Relaxed structures: HgAt2

In HgAt2, a fraction x of the At atoms was replaced by Br. Every composition used one cell of 12 atoms with 8 of these sites, and the atoms and the lattice relaxed.

HgAt2 (Cmc21), relaxed in r2SCAN+D3(BJ):
{"group": "Cmc2_1", "cell": {"a": 4.726, "b": 7.694, "c": 14.03}, "sites": [["At", "4a", 0, 0.1079, 0.1365], ["At", "4a", 0, 0.4045, 0.3626], ["Hg", "4a", 0, 0.1475, 0.4994]]}

HgAt2 (Cmc21), relaxed in rVV10:
{"group": "Cmc2_1", "cell": {"a": 4.65, "b": 7.818, "c": 13.748}, "sites": [["At", "4a", 0, 0.089, 0.8578], ["At", "4a", 0, 0.3809, 0.6407], ["Hg", "4a", 0, 0.3535, 0]]}

Hg2At3Br (Cm), relaxed in rVV10:
{"group": "Cm", "cell": {"a": 27.895, "b": 4.619, "c": 7.581, "beta": 105.53}, "sites": [["At", "2a", 0.0691, 0.5, 0.9881], ["At", "2a", 0.0717, 0, 0.5028], ["At", "2a", 0.1775, 0, 0.2956], ["At", "2a", 0.3199, 0, 0.884], ["At", "2a", 0.3214, 0.5, 0.4061], ["At", "2a", 0.4272, 0, 0.2983], ["Br", "2a", 0.1853, 0.5, 0.8022], ["Br", "2a", 0.436, 0.5, 0.8283], ["Hg", "2a", 0.003, 0, 0.1493], ["Hg", "2a", 0.2465, 0.5, 0.5963], ["Hg", "2a", 0.2513, 0, 0.1009], ["Hg", "2a", 0.4941, 0, 0.6511]]}

Hg4At3Br5 (Cm), relaxed in rVV10:
{"group": "Cm", "cell": {"a": 26.625, "b": 4.561, "c": 7.315, "beta": 105.88}, "sites": [["At", "2a", 0.0732, 0, 0.6351], ["At", "2a", 0.3207, 0.5, 0.2532], ["At", "2a", 0.3214, 0, 0.7601], ["Br", "2a", 0.0638, 0.5, 0.1305], ["Br", "2a", 0.1797, 0, 0.0708], ["Br", "2a", 0.1805, 0.5, 0.5599], ["Br", "2a", 0.4334, 0, 0.5435], ["Br", "2a", 0.4356, 0.5, 0.0526], ["Hg", "2a", 0.0009, 0.5, 0.3466], ["Hg", "2a", 0.0013, 0, 0.8509], ["Hg", "2a", 0.2444, 0.5, 0.8994], ["Hg", "2a", 0.248, 0, 0.4003]]}

Hg2AtBr3 (Cm), relaxed in rVV10:
{"group": "Cm", "cell": {"a": 26.43, "b": 4.523, "c": 7.153, "beta": 105.48}, "sites": [["At", "2a", 0.0735, 0.5, 0.0211], ["At", "2a", 0.3231, 0, 0.8828], ["Br", "2a", 0.0638, 0, 0.5007], ["Br", "2a", 0.1814, 0.5, 0.7909], ["Br", "2a", 0.1838, 0, 0.3107], ["Br", "2a", 0.3141, 0.5, 0.3708], ["Br", "2a", 0.4325, 0.5, 0.8117], ["Br", "2a", 0.4338, 0, 0.3183], ["Hg", "2a", 0.0013, 0.5, 0.6547], ["Hg", "2a", 0.2471, 0, 0.0907], ["Hg", "2a", 0.251, 0.5, 0.5942], ["Hg", "2a", 0.4976, 0.5, 0.1564]]}

HgBr2 (Cmc21), relaxed in r2SCAN+D3(BJ):
{"group": "Cmc2_1", "cell": {"a": 4.508, "b": 6.864, "c": 12.536}, "sites": [["Br", "4a", 0, 0.0642, 0.8686], ["Br", "4a", 0, 0.391, 0.6305], ["Hg", "4a", 0, 0.3368, 0.9995]]}

HgBr2 (Cmc21), relaxed in rVV10:
{"group": "Cmc2_1", "cell": {"a": 4.441, "b": 6.986, "c": 12.319}, "sites": [["Br", "4a", 0, 0.0598, 0.8639], ["Br", "4a", 0, 0.3812, 0.6348], ["Hg", "4a", 0, 0.339, 0.9997]]}
